Relaxed structures from a DFT study of these cases:
- Ru in place of one Rh atom in the top plane of the Rh(110) surface
- Ru in place of one Rh atom 1.2 Å below the Rh(110) surface
- Ru in place of one Rh atom 4.0 Å below the Rh(110) surface
- Ru in place of one Rh atom 5.2 Å below the Rh(110) surface

They can include metastable forms, forms that only their symmetry keeps from distorting, and reference structures, such as a clean host or a free molecule. Many lattices were held, and may come from another functional. Learned potentials proposed many of the starting structures, and made any amorphous part.

A slab (47 Rh and 1 Ru atoms), relaxed in rev-vdW-DF2 with the first 12 atoms held:
48
Lattice="8.0755 0 0 -2.6918 7.6136 0 0 0 22.9" pbc="T T F"
Rh 5.832 0.634 5.5
Rh 1.346 1.903 5.5
Rh 4.935 3.172 5.5
Rh 0.449 4.441 5.5
Rh 4.038 5.71 5.5
Rh -0.449 6.979 5.5
Rh 0 0 6.846
Rh 3.589 1.269 6.846
Rh -0.897 2.538 6.846
Rh 2.692 3.807 6.846
Rh -1.794 5.076 6.846
Rh 1.794 6.345 6.846
Rh 5.832 0.634 8.139
Rh 1.346 1.904 8.139
Rh 4.935 3.173 8.136
Rh 0.449 4.441 8.138
Rh 4.038 5.71 8.138
Rh -0.449 6.979 8.136
Rh 3.589 1.269 9.539
Rh -0.898 2.539 9.539
Rh 2.69 3.806 9.539
Rh -1.794 5.076 9.529
Rh 1.796 6.345 9.539
Rh -2.691 7.613 9.539
Rh 5.833 0.634 10.818
Rh 1.346 1.904 10.818
Rh 4.938 3.173 10.812
Rh 0.451 4.442 10.816
Rh 4.036 5.709 10.816
Rh -0.452 6.978 10.812
Rh -0.002 0.004 12.183
Rh 3.589 1.269 12.173
Rh -0.895 2.534 12.182
Rh 2.7 3.807 12.18
Rh -1.795 5.076 12.164
Rh 1.786 6.345 12.18
Rh 5.837 0.638 13.568
Rh 1.342 1.9 13.568
Rh 4.947 3.183 13.585
Rh 0.434 4.444 13.587
Rh 4.052 5.707 13.587
Rh -0.461 6.969 13.585
Ru -1.794 5.075 14.701
Rh 3.589 1.269 14.759
Rh -0.906 2.567 14.784
Rh 2.679 3.804 14.77
Rh 1.807 6.347 14.77
Rh 5.392 7.585 14.784

A slab (47 Rh and 1 Ru atoms), relaxed in rev-vdW-DF2 with the first 12 atoms held:
48
Lattice="8.0755 0 0 -2.6918 7.6136 0 0 0 22.9" pbc="T T F"
Rh 5.832 0.634 5.5
Rh 1.346 1.903 5.5
Rh 4.935 3.172 5.5
Rh 0.449 4.441 5.5
Rh 4.038 5.71 5.5
Rh -0.449 6.979 5.5
Rh 0 0 6.846
Rh 3.589 1.269 6.846
Rh -0.897 2.538 6.846
Rh 2.692 3.807 6.846
Rh -1.794 5.076 6.846
Rh 1.794 6.345 6.846
Rh 5.832 0.635 8.138
Rh 1.347 1.904 8.14
Rh 4.935 3.172 8.141
Rh 0.448 4.44 8.14
Rh 4.038 5.709 8.138
Rh -0.448 6.979 8.138
Rh 0 0.001 9.536
Rh 3.593 1.271 9.537
Rh 7.176 2.537 9.539
Rh 2.694 3.807 9.539
Rh 6.278 5.073 9.537
Rh 1.795 6.344 9.535
Rh 5.833 0.631 10.813
Rh 1.351 1.903 10.813
Rh 4.935 3.172 10.839
Rh 0.443 4.441 10.813
Rh 4.037 5.714 10.813
Rh -0.449 6.979 10.807
Rh 0.003 0.001 12.177
Rh 3.588 1.275 12.182
Rh -0.899 2.543 12.182
Rh 2.693 3.803 12.182
Rh 6.281 5.07 12.182
Rh 1.791 6.344 12.177
Rh 5.828 0.649 13.548
Rh 4.042 5.697 13.548
Rh 1.34 1.9 13.573
Ru 4.935 3.173 13.563
Rh 0.454 4.446 13.573
Rh -0.449 6.979 13.563
Rh 3.61 1.294 14.769
Rh 7.146 2.546 14.767
Rh 2.724 3.799 14.767
Rh 6.26 5.051 14.769
Rh 1.805 6.35 14.763
Rh 5.373 7.608 14.763

A slab (47 Rh and 1 Ru atoms), relaxed in rev-vdW-DF2 with the first 12 atoms held:
48
Lattice="8.0755 0 0 -2.6918 7.6136 0 0 0 22.9" pbc="T T F"
Rh 5.832 0.634 5.5
Rh 1.346 1.903 5.5
Rh 4.935 3.172 5.5
Rh 0.449 4.441 5.5
Rh 4.038 5.71 5.5
Rh -0.449 6.979 5.5
Rh 0 0 6.846
Rh 3.589 1.269 6.846
Rh -0.897 2.538 6.846
Rh 2.692 3.807 6.846
Rh -1.794 5.076 6.846
Rh 1.794 6.345 6.846
Rh 5.834 0.632 8.136
Rh 1.351 1.901 8.136
Rh 0.444 4.443 8.136
Rh 4.037 5.712 8.136
Rh -0.449 6.979 8.134
Rh 4.935 3.172 8.161
Rh 3.593 1.277 9.543
Rh 7.17 2.541 9.542
Rh 2.7 3.803 9.542
Rh 6.277 5.067 9.543
Rh 1.796 6.346 9.539
Rh 5.382 7.612 9.539
Rh 5.826 0.654 10.815
Rh 1.34 1.901 10.816
Ru 4.935 3.173 10.806
Rh 0.454 4.443 10.816
Rh 4.045 5.69 10.815
Rh -0.449 6.979 10.814
Rh 3.596 1.277 12.172
Rh 7.167 2.541 12.172
Rh 2.703 3.804 12.172
Rh 6.274 5.068 12.172
Rh 1.796 6.346 12.176
Rh 5.383 7.613 12.176
Rh 4.935 3.172 13.541
Rh 5.834 0.632 13.569
Rh 1.35 1.903 13.569
Rh 0.445 4.442 13.569
Rh 4.036 5.713 13.569
Rh -0.449 6.979 13.579
Rh -0.001 0 14.766
Rh 3.592 1.271 14.764
Rh -0.897 2.539 14.766
Rh 2.692 3.805 14.766
Rh 6.278 5.073 14.764
Rh 1.795 6.344 14.766

A slab (47 Rh and 1 Ru atoms), relaxed in rev-vdW-DF2 with the first 12 atoms held:
48
Lattice="8.0755 0 0 -2.6918 7.6136 0 0 0 22.9" pbc="T T F"
Rh 5.832 0.634 5.5
Rh 1.346 1.903 5.5
Rh 4.935 3.172 5.5
Rh 0.449 4.441 5.5
Rh 4.038 5.71 5.5
Rh -0.449 6.979 5.5
Rh 0 0 6.846
Rh 3.589 1.269 6.846
Rh -0.897 2.538 6.846
Rh 2.692 3.807 6.846
Rh -1.794 5.076 6.846
Rh 1.794 6.345 6.846
Rh 5.831 0.633 8.14
Rh 1.352 1.912 8.143
Rh 4.925 3.176 8.144
Rh 0.458 4.438 8.144
Rh 4.032 5.702 8.144
Rh -0.447 6.98 8.14
Rh 0 0 9.538
Rh 3.582 1.289 9.535
Rh 7.174 2.536 9.535
Ru 2.692 3.807 9.54
Rh -1.79 5.078 9.535
Rh 1.801 6.325 9.535
Rh 5.831 0.634 10.811
Rh 1.351 1.913 10.805
Rh 4.926 3.176 10.805
Rh 0.458 4.438 10.805
Rh 4.033 5.701 10.805
Rh -0.447 6.98 10.811
Rh 0 0 12.183
Rh 3.59 1.267 12.178
Rh -0.892 2.536 12.178
Rh 2.692 3.807 12.16
Rh 6.275 5.078 12.178
Rh 1.793 6.347 12.178
Rh 5.832 0.635 13.56
Rh 1.351 1.906 13.564
Rh 4.934 3.173 13.56
Rh 0.45 4.441 13.56
Rh 4.033 5.708 13.564
Rh -0.448 6.979 13.56
Rh 0 0 14.766
Rh 3.588 1.271 14.765
Rh -0.897 2.538 14.763
Rh 2.692 3.807 14.773
Rh -1.795 5.076 14.763
Rh 1.796 6.343 14.765
